Relaxed surfaces of Cu6Hf16Te12Y4Ca8SeBa (P4/mmm)

Miller indices refer to the conventional cell with roughly a = 4.5 Å, c = 62.1 Å. A slab's termination, or an adsorbate's site, needn't be the most stable one. Unless it was free, the lattice is the bulk crystal's, which may come from another functional.

A (001) slab with BaSe beyond the crystal's formula (Ba2Ca8Cu6Hf16Se2Te12Y4), relaxed in r2SCAN:
50
Lattice="4.4464 0 0 0 4.4464 0 0 0 78.2901" pbc="T T F"
Ba 2.223 2.223 7.924
Se 0 0 8.094
Ca 0 0 11.161
Te 2.223 2.223 11.288
Te 0 0 14.437
Ca 2.223 2.223 14.454
Te 2.223 2.223 17.635
Ca 0 0 17.669
Ca 2.223 2.223 20.776
Te 0 0 20.934
Te 2.223 2.223 23.855
Y 0 0 24.25
Y 2.223 2.223 26.867
Te 0 0 27.389
Hf 2.223 0 29.689
Hf 0 2.223 29.689
Hf 0 0 31.799
Hf 2.223 2.223 31.809
Cu 2.223 0 33.531
Cu 0 2.223 33.531
Hf 0 0 35.288
Hf 2.223 2.223 35.291
Hf 2.223 0 37.4
Hf 0 2.223 37.4
Cu 0 0 39.145
Cu 2.223 2.223 39.145
Hf 2.223 0 40.89
Hf 0 2.223 40.89
Hf 0 0 43.002
Hf 2.223 2.223 42.999
Cu 2.223 0 44.759
Cu 0 2.223 44.759
Hf 0 0 46.491
Hf 2.223 2.223 46.481
Hf 2.223 0 48.601
Hf 0 2.223 48.601
Te 0 0 50.901
Y 2.223 2.223 51.423
Y 0 0 54.04
Te 2.223 2.223 54.435
Te 0 0 57.356
Ca 2.223 2.223 57.514
Ca 0 0 60.621
Te 2.223 2.223 60.655
Ca 2.223 2.223 63.836
Te 0 0 63.853
Te 2.223 2.223 67.002
Ca 0 0 67.129
Se 0 0 70.197
Ba 2.223 2.223 70.366

A (001) slab with Ba3Ca4Cu6Hf16Se3Te8Y4 beyond the crystal's formula (Ba6Ca28Cu24Hf64Se6Te44Y16), relaxed in r2SCAN:
188
Lattice="6.2881 0 0 0 6.2881 0 0 0 140.7801" pbc="T T F"
Ba 3.038 3.113 11.143
Ba 6.182 6.257 11.143
Se 6.182 3.113 11.299
Se 3.038 6.257 11.299
Ca 6.182 3.113 14.354
Ca 3.038 6.257 14.354
Te 3.038 3.113 14.513
Te 6.182 6.257 14.513
Te 6.182 3.114 17.607
Te 3.038 6.258 17.606
Ca 3.038 3.114 17.708
Ca 6.182 6.258 17.708
Ca 6.183 3.113 20.757
Ca 3.039 6.257 20.757
Te 3.039 3.113 20.946
Te 6.183 6.257 20.947
Te 6.184 3.113 23.846
Te 3.04 6.257 23.846
Y 3.04 3.113 24.259
Y 6.184 6.257 24.259
Y 6.186 3.111 26.862
Y 3.042 6.255 26.862
Te 3.042 3.111 27.398
Te 6.186 6.255 27.398
Hf 1.471 1.539 29.692
Hf 4.615 1.539 29.692
Hf 1.471 4.683 29.692
Hf 4.615 4.683 29.692
Hf 3.043 3.11 31.805
Hf 6.187 3.11 31.813
Hf 3.043 6.255 31.813
Hf 6.187 6.254 31.805
Cu 1.472 1.538 33.534
Cu 4.616 1.538 33.534
Cu 1.472 4.682 33.534
Cu 4.616 4.682 33.534
Hf 3.044 3.11 35.29
Hf 6.188 3.11 35.293
Hf 3.044 6.254 35.293
Hf 6.188 6.254 35.29
Hf 1.473 1.538 37.403
Hf 4.617 1.538 37.403
Hf 1.473 4.682 37.403
Hf 4.617 4.682 37.403
Cu 3.045 3.109 39.148
Cu 6.189 3.109 39.148
Cu 3.045 6.253 39.148
Cu 6.189 6.253 39.148
Hf 1.474 1.537 40.893
Hf 4.618 1.537 40.893
Hf 1.474 4.681 40.893
Hf 4.618 4.681 40.893
Hf 3.046 3.108 43.006
Hf 6.19 3.108 43.003
Hf 3.046 6.253 43.003
Hf 6.19 6.253 43.006
Cu 1.475 1.536 44.762
Cu 4.619 1.536 44.762
Cu 1.475 4.68 44.762
Cu 4.619 4.68 44.762
Hf 3.047 3.107 46.491
Hf 6.191 3.107 46.482
Hf 3.047 6.252 46.482
Hf 6.191 6.252 46.491
Hf 1.476 1.535 48.603
Hf 4.62 1.535 48.603
Hf 1.476 4.679 48.603
Hf 4.62 4.679 48.603
Te 3.05 3.105 50.899
Te 6.194 6.249 50.899
Y 6.194 3.106 51.429
Y 3.05 6.25 51.429
Y 3.056 3.1 54.04
Y 6.2 6.244 54.04
Te 6.201 3.099 54.442
Te 3.057 6.243 54.442
Te 3.061 3.096 57.361
Te 6.205 6.24 57.361
Ca 6.205 3.095 57.521
Ca 3.061 6.239 57.521
Ca 3.065 3.092 60.631
Ca 6.209 6.236 60.631
Te 6.209 3.091 60.66
Te 3.065 6.236 60.66
Ca 6.213 3.088 63.836
Ca 3.069 6.232 63.836
Te 3.069 3.088 63.867
Te 6.213 6.232 63.867
Te 6.218 3.084 66.994
Te 3.073 6.228 66.994
Ca 3.074 3.083 67.149
Ca 6.218 6.227 67.149
Se 3.079 3.079 70.39
Ba 6.223 3.079 70.39
Ba 3.079 6.223 70.39
Se 6.223 6.223 70.39
Ca 3.083 3.074 73.631
Ca 6.227 6.218 73.631
Te 6.228 3.073 73.786
Te 3.084 6.218 73.786
Te 3.088 3.069 76.913
Ca 6.232 3.069 76.944
Ca 3.088 6.213 76.944
Te 6.232 6.213 76.913
Ca 3.092 3.065 80.149
Te 6.236 3.065 80.12
Te 3.091 6.209 80.12
Ca 6.236 6.209 80.149
Ca 6.239 3.061 83.259
Ca 3.095 6.205 83.259
Te 3.096 3.061 83.419
Te 6.24 6.205 83.419
Te 6.243 3.057 86.338
Te 3.099 6.201 86.338
Y 3.1 3.056 86.74
Y 6.244 6.2 86.74
Y 6.25 3.05 89.351
Y 3.106 6.194 89.351
Te 3.105 3.05 89.881
Te 6.249 6.194 89.881
Hf 1.535 1.476 92.177
Hf 4.679 1.476 92.177
Hf 1.535 4.62 92.177
Hf 4.679 4.62 92.177
Hf 3.107 3.047 94.289
Hf 6.252 3.047 94.298
Hf 3.107 6.191 94.298
Hf 6.252 6.191 94.289
Cu 1.536 1.475 96.018
Cu 4.68 1.475 96.018
Cu 1.536 4.619 96.018
Cu 4.68 4.619 96.018
Hf 3.108 3.046 97.774
Hf 6.253 3.046 97.777
Hf 3.108 6.19 97.777
Hf 6.253 6.19 97.774
Hf 1.537 1.474 99.887
Hf 4.681 1.474 99.887
Hf 1.537 4.618 99.887
Hf 4.681 4.618 99.887
Cu 3.109 3.045 101.632
Cu 6.253 3.045 101.632
Cu 3.109 6.189 101.632
Cu 6.253 6.189 101.632
Hf 1.538 1.473 103.377
Hf 4.682 1.473 103.377
Hf 1.538 4.617 103.377
Hf 4.682 4.617 103.377
Hf 3.11 3.044 105.49
Hf 6.254 3.044 105.487
Hf 3.11 6.188 105.487
Hf 6.254 6.188 105.49
Cu 1.538 1.472 107.246
Cu 4.682 1.472 107.246
Cu 1.538 4.616 107.246
Cu 4.682 4.616 107.246
Hf 3.11 3.043 108.975
Hf 6.255 3.043 108.967
Hf 3.11 6.187 108.967
Hf 6.254 6.187 108.975
Hf 1.539 1.471 111.088
Hf 4.683 1.471 111.088
Hf 1.539 4.615 111.088
Hf 4.683 4.615 111.088
Te 3.111 3.042 113.382
Te 6.255 6.186 113.382
Y 6.255 3.042 113.918
Y 3.111 6.186 113.918
Y 3.113 3.04 116.521
Y 6.257 6.184 116.521
Te 6.257 3.04 116.934
Te 3.113 6.184 116.934
Te 3.113 3.039 119.834
Te 6.257 6.183 119.834
Ca 6.257 3.039 120.023
Ca 3.113 6.183 120.023
Ca 3.114 3.038 123.072
Ca 6.258 6.182 123.072
Te 6.258 3.038 123.174
Te 3.114 6.182 123.174
Te 3.113 3.038 126.267
Te 6.257 6.182 126.267
Ca 6.257 3.038 126.426
Ca 3.113 6.182 126.426
Se 6.257 3.038 129.481
Se 3.113 6.182 129.481
Ba 3.113 3.038 129.637
Ba 6.257 6.182 129.637

A (001) slab with Ba3Ca6Cu6Hf16Se3Te10Y4 beyond the crystal's formula (Ba6Ca30Cu24Hf64Se6Te46Y16), relaxed in r2SCAN:
192
Lattice="4.4464 0 0 0 8.8927 0 0 0 140.7801" pbc="T T F"
Se 0 7.677 7.425
Ba 2.223 5.464 7.816
Ba 2.223 0.641 8.772
Se 0 3.184 8.956
Te 2.223 6.817 11.122
Ca 0 4.82 11.262
Ca 2.223 6.782 14.269
Te 0 4.41 14.365
Te 0 0.081 14.456
Ca 2.223 2.19 14.659
Te 2.223 6.68 17.564
Ca 0 0.008 17.657
Te 2.223 2.262 17.713
Ca 0 4.488 17.688
Ca 2.223 6.696 20.749
Ca 2.223 2.248 20.823
Te 0 0.021 20.93
Te 0 4.477 20.938
Te 2.223 6.695 23.845
Te 2.223 2.248 23.878
Y 0 0.018 24.256
Y 0 4.479 24.259
Y 2.223 2.248 26.882
Y 2.223 6.694 26.863
Te 0 0.023 27.395
Te 0 4.472 27.396
Hf 2.223 0.023 29.694
Hf 0 2.247 29.695
Hf 2.223 4.472 29.694
Hf 0 6.694 29.693
Hf 0 0.024 31.805
Hf 2.223 2.247 31.815
Hf 0 4.471 31.805
Hf 2.223 6.694 31.815
Cu 2.223 0.024 33.537
Cu 0 2.247 33.536
Cu 2.223 4.47 33.536
Cu 0 6.694 33.536
Hf 0 0.024 35.293
Hf 2.223 2.247 35.296
Hf 0 4.47 35.293
Hf 2.223 6.693 35.296
Hf 2.223 0.024 37.405
Hf 0 2.247 37.405
Hf 2.223 4.47 37.405
Hf 0 6.693 37.405
Cu 0 0.023 39.151
Cu 2.223 2.247 39.151
Cu 0 4.47 39.151
Cu 2.223 6.693 39.151
Hf 2.223 0.023 40.896
Hf 0 2.246 40.896
Hf 2.223 4.469 40.896
Hf 0 6.693 40.896
Hf 0 0.023 43.008
Hf 2.223 2.246 43.005
Hf 0 4.469 43.008
Hf 2.223 6.692 43.005
Cu 2.223 0.022 44.765
Cu 0 2.246 44.765
Cu 2.223 4.469 44.765
Cu 0 6.692 44.765
Hf 0 0.022 46.496
Hf 2.223 2.245 46.486
Hf 0 4.468 46.496
Hf 2.223 6.692 46.486
Hf 2.223 0.022 48.607
Hf 0 2.245 48.607
Hf 2.223 4.468 48.607
Hf 0 6.691 48.607
Te 0 0.02 50.906
Te 0 4.467 50.906
Y 2.223 2.244 51.428
Y 2.223 6.69 51.428
Y 0 0.016 54.045
Y 0 4.462 54.045
Te 2.223 2.239 54.44
Te 2.223 6.685 54.44
Te 0 0.013 57.363
Te 0 4.459 57.363
Ca 2.223 2.236 57.519
Ca 2.223 6.682 57.519
Ca 0 0.01 60.63
Ca 0 4.456 60.63
Te 2.223 2.233 60.659
Te 2.223 6.679 60.659
Ca 2.223 2.23 63.835
Ca 2.223 6.676 63.835
Te 0 0.007 63.867
Te 0 4.453 63.867
Te 2.223 2.227 66.994
Te 2.223 6.673 66.994
Ca 0 0.003 67.148
Ca 0 4.45 67.148
Se 0 0 70.39
Ba 2.223 2.223 70.39
Se 0 4.446 70.39
Ba 2.223 6.67 70.39
Ca 0 4.443 73.632
Ca 0 8.889 73.632
Te 2.223 2.219 73.787
Te 2.223 6.666 73.787
Ca 2.223 2.216 76.945
Te 0 4.439 76.914
Ca 2.223 6.663 76.945
Te 0 8.886 76.914
Te 2.223 2.213 80.121
Te 2.223 6.66 80.121
Ca 0 4.436 80.15
Ca 0 8.883 80.15
Ca 2.223 2.21 83.262
Ca 2.223 6.657 83.262
Te 0 4.433 83.418
Te 0 8.88 83.418
Te 2.223 2.207 86.34
Te 2.223 6.654 86.34
Y 0 4.43 86.735
Y 0 8.877 86.735
Y 2.223 2.203 89.352
Y 2.223 6.649 89.352
Te 0 4.426 89.874
Te 0 8.872 89.874
Hf 0 2.201 92.173
Hf 2.223 4.424 92.173
Hf 0 6.648 92.173
Hf 2.223 8.871 92.173
Hf 2.223 2.201 94.294
Hf 0 4.424 94.284
Hf 2.223 6.648 94.294
Hf 0 8.871 94.284
Cu 0 2.201 96.015
Cu 2.223 4.424 96.015
Cu 0 6.647 96.015
Cu 2.223 8.87 96.015
Hf 2.223 2.2 97.775
Hf 0 4.424 97.772
Hf 2.223 6.647 97.775
Hf 0 8.87 97.772
Hf 0 2.2 99.884
Hf 2.223 4.423 99.884
Hf 0 6.647 99.884
Hf 2.223 8.87 99.884
Cu 2.223 2.2 101.629
Cu 0 4.423 101.629
Cu 2.223 6.646 101.629
Cu 0 8.869 101.629
Hf 0 2.2 103.375
Hf 2.223 4.423 103.375
Hf 0 6.646 103.375
Hf 2.223 8.869 103.375
Hf 2.223 2.199 105.484
Hf 0 4.423 105.487
Hf 2.223 6.646 105.484
Hf 0 8.869 105.487
Cu 0 2.199 107.244
Cu 2.223 4.423 107.244
Cu 0 6.646 107.244
Cu 2.223 8.868 107.244
Hf 2.223 2.199 108.965
Hf 0 4.422 108.975
Hf 2.223 6.645 108.965
Hf 0 8.869 108.975
Hf 0 2.199 111.087
Hf 2.223 4.421 111.086
Hf 0 6.645 111.085
Hf 2.223 8.87 111.086
Te 0 4.42 113.384
Te 0 8.869 113.385
Y 2.223 2.199 113.917
Y 2.223 6.645 113.898
Y 0 4.414 116.521
Y 0 8.875 116.524
Te 2.223 2.198 116.936
Te 2.223 6.644 116.902
Te 0 4.416 119.842
Te 0 8.872 119.85
Ca 2.223 2.197 120.031
Ca 2.223 6.645 119.957
Ca 0 4.405 123.092
Te 2.223 6.63 123.067
Ca 0 8.885 123.123
Te 2.223 2.212 123.216
Ca 2.223 6.702 126.121
Te 0 8.812 126.324
Te 0 4.482 126.415
Ca 2.223 2.111 126.512
Ca 0 4.073 129.518
Te 2.223 2.076 129.658
Se 0 5.709 131.824
Ba 2.223 8.251 132.008
Ba 2.223 3.429 132.964
Se 0 1.216 133.355

A (001) slab with BaCa2SeTe2 beyond the crystal's formula (Ba2Ca10Cu6Hf16Se2Te14Y4), relaxed in r2SCAN:
54
Lattice="4.4464 0 0 0 4.4464 0 0 0 85.0824" pbc="T T F"
Te 2.223 2.223 7.848
Ca 0 0 8.265
Ba 2.223 2.223 11.292
Se 0 0 11.354
Ca 0 0 14.565
Te 2.223 2.223 14.703
Te 0 0 17.839
Ca 2.223 2.223 17.863
Te 2.223 2.223 21.04
Ca 0 0 21.071
Ca 2.223 2.223 24.179
Te 0 0 24.339
Te 2.223 2.223 27.257
Y 0 0 27.651
Y 2.223 2.223 30.268
Te 0 0 30.789
Hf 2.223 0 33.087
Hf 0 2.223 33.087
Hf 0 0 35.196
Hf 2.223 2.223 35.207
Cu 2.223 0 36.928
Cu 0 2.223 36.928
Hf 0 0 38.685
Hf 2.223 2.223 38.688
Hf 2.223 0 40.796
Hf 0 2.223 40.796
Cu 0 0 42.541
Cu 2.223 2.223 42.541
Hf 2.223 0 44.286
Hf 0 2.223 44.286
Hf 0 0 46.397
Hf 2.223 2.223 46.395
Cu 2.223 0 48.154
Cu 0 2.223 48.154
Hf 0 0 49.886
Hf 2.223 2.223 49.876
Hf 2.223 0 51.995
Hf 0 2.223 51.995
Te 0 0 54.293
Y 2.223 2.223 54.814
Y 0 0 57.431
Te 2.223 2.223 57.825
Te 0 0 60.744
Ca 2.223 2.223 60.904
Ca 0 0 64.011
Te 2.223 2.223 64.042
Te 0 0 67.244
Ca 2.223 2.223 67.22
Te 2.223 2.223 70.379
Ca 0 0 70.518
Se 0 0 73.728
Ba 2.223 2.223 73.79
Ca 0 0 76.817
Te 2.223 2.223 77.235

A (001) slab with BaCa4SeTe4 beyond the crystal's formula (Ba2Ca12Cu6Hf16Se2Te16Y4), relaxed in r2SCAN:
58
Lattice="4.4464 0 0 0 4.4464 0 0 0 91.4009" pbc="T T F"
Te 0 0 7.86
Ca 2.223 2.223 7.987
Te 2.223 2.223 11.079
Ca 0 0 11.156
Se 0 0 14.465
Ba 2.223 2.223 14.467
Ca 0 0 17.697
Te 2.223 2.223 17.861
Te 0 0 20.985
Ca 2.223 2.223 21.017
Ca 0 0 24.221
Te 2.223 2.223 24.193
Ca 2.223 2.223 27.333
Te 0 0 27.49
Te 2.223 2.223 30.413
Y 0 0 30.806
Y 2.223 2.223 33.425
Te 0 0 33.945
Hf 2.223 0 36.245
Hf 0 2.223 36.245
Hf 0 0 38.355
Hf 2.223 2.223 38.366
Cu 2.223 0 40.087
Cu 0 2.223 40.087
Hf 0 0 41.844
Hf 2.223 2.223 41.847
Hf 2.223 0 43.956
Hf 0 2.223 43.956
Cu 0 0 45.7
Cu 2.223 2.223 45.7
Hf 2.223 0 47.445
Hf 0 2.223 47.445
Hf 0 0 49.557
Hf 2.223 2.223 49.554
Cu 2.223 0 51.314
Cu 0 2.223 51.314
Hf 0 0 53.046
Hf 2.223 2.223 53.035
Hf 2.223 0 55.156
Hf 0 2.223 55.156
Te 0 0 57.456
Y 2.223 2.223 57.976
Y 0 0 60.595
Te 2.223 2.223 60.988
Te 0 0 63.911
Ca 2.223 2.223 64.068
Ca 0 0 67.18
Te 2.223 2.223 67.208
Te 0 0 70.416
Ca 2.223 2.223 70.384
Te 2.223 2.223 73.54
Ca 0 0 73.704
Se 0 0 76.936
Ba 2.223 2.223 76.934
Ca 0 0 80.245
Te 2.223 2.223 80.322
Ca 2.223 2.223 83.414
Te 0 0 83.541

A (001) slab with BaCa6SeTe6 beyond the crystal's formula (Ba2Ca14Cu6Hf16Se2Te18Y4), relaxed in r2SCAN:
62
Lattice="4.4464 0 0 0 4.4464 0 0 0 97.8103" pbc="T T F"
Te 2.223 2.223 7.85
Ca 0 0 8.089
Ca 2.223 2.223 11.07
Te 0 0 11.213
Te 2.223 2.223 14.271
Ca 0 0 14.458
Se 0 0 17.688
Ba 2.223 2.223 17.67
Ca 0 0 20.914
Te 2.223 2.223 21.072
Te 0 0 24.203
Ca 2.223 2.223 24.226
Ca 0 0 27.431
Te 2.223 2.223 27.408
Ca 2.223 2.223 30.543
Te 0 0 30.706
Te 2.223 2.223 33.623
Y 0 0 34.015
Y 2.223 2.223 36.633
Te 0 0 37.153
Hf 2.223 0 39.451
Hf 0 2.223 39.451
Hf 0 0 41.56
Hf 2.223 2.223 41.57
Cu 2.223 0 43.291
Cu 0 2.223 43.291
Hf 0 0 45.049
Hf 2.223 2.223 45.051
Hf 2.223 0 47.16
Hf 0 2.223 47.16
Cu 0 0 48.905
Cu 2.223 2.223 48.905
Hf 2.223 0 50.65
Hf 0 2.223 50.65
Hf 0 0 52.762
Hf 2.223 2.223 52.759
Cu 2.223 0 54.519
Cu 0 2.223 54.519
Hf 2.223 2.223 56.24
Hf 0 0 56.25
Hf 2.223 0 58.36
Hf 0 2.223 58.36
Te 0 0 60.657
Y 2.223 2.223 61.177
Y 0 0 63.795
Te 2.223 2.223 64.188
Te 0 0 67.104
Ca 2.223 2.223 67.268
Ca 0 0 70.379
Te 2.223 2.223 70.403
Te 0 0 73.608
Ca 2.223 2.223 73.584
Te 2.223 2.223 76.738
Ca 0 0 76.896
Se 0 0 80.122
Ba 2.223 2.223 80.14
Ca 0 0 83.353
Te 2.223 2.223 83.539
Te 0 0 86.598
Ca 2.223 2.223 86.741
Ca 0 0 89.721
Te 2.223 2.223 89.96

A (001) slab with BaCa8SeTe8 beyond the crystal's formula (Ba2Ca16Cu6Hf16Se2Te20Y4), relaxed in r2SCAN:
66
Lattice="4.4464 0 0 0 4.4464 0 0 0 104.343" pbc="T T F"
Te 0 0 7.907
Ca 2.223 2.223 8.102
Ca 0 0 11.16
Te 2.223 2.223 11.212
Te 0 0 14.414
Ca 2.223 2.223 14.381
Te 2.223 2.223 17.543
Ca 0 0 17.688
Se 0 0 20.945
Ba 2.223 2.223 20.936
Ca 0 0 24.175
Te 2.223 2.223 24.335
Te 0 0 27.462
Ca 2.223 2.223 27.49
Ca 0 0 30.695
Te 2.223 2.223 30.669
Ca 2.223 2.223 33.806
Te 0 0 33.967
Te 2.223 2.223 36.886
Y 0 0 37.279
Y 2.223 2.223 39.896
Te 0 0 40.418
Hf 2.223 0 42.716
Hf 0 2.223 42.716
Hf 0 0 44.826
Hf 2.223 2.223 44.837
Cu 2.223 0 46.558
Cu 0 2.223 46.558
Hf 0 0 48.315
Hf 2.223 2.223 48.318
Hf 2.223 0 50.427
Hf 0 2.223 50.427
Cu 0 0 52.172
Cu 2.223 2.223 52.172
Hf 2.223 0 53.916
Hf 0 2.223 53.916
Hf 0 0 56.028
Hf 2.223 2.223 56.025
Cu 2.223 0 57.785
Cu 0 2.223 57.785
Hf 0 0 59.517
Hf 2.223 2.223 59.507
Hf 2.223 0 61.627
Hf 0 2.223 61.627
Te 0 0 63.925
Y 2.223 2.223 64.447
Y 0 0 67.064
Te 2.223 2.223 67.457
Te 0 0 70.376
Ca 2.223 2.223 70.537
Ca 0 0 73.648
Te 2.223 2.223 73.674
Te 0 0 76.881
Ca 2.223 2.223 76.853
Te 2.223 2.223 80.009
Ca 0 0 80.168
Se 0 0 83.398
Ba 2.223 2.223 83.407
Ca 0 0 86.655
Te 2.223 2.223 86.8
Te 0 0 89.929
Ca 2.223 2.223 89.962
Te 2.223 2.223 93.131
Ca 0 0 93.183
Ca 2.223 2.223 96.241
Te 0 0 96.436
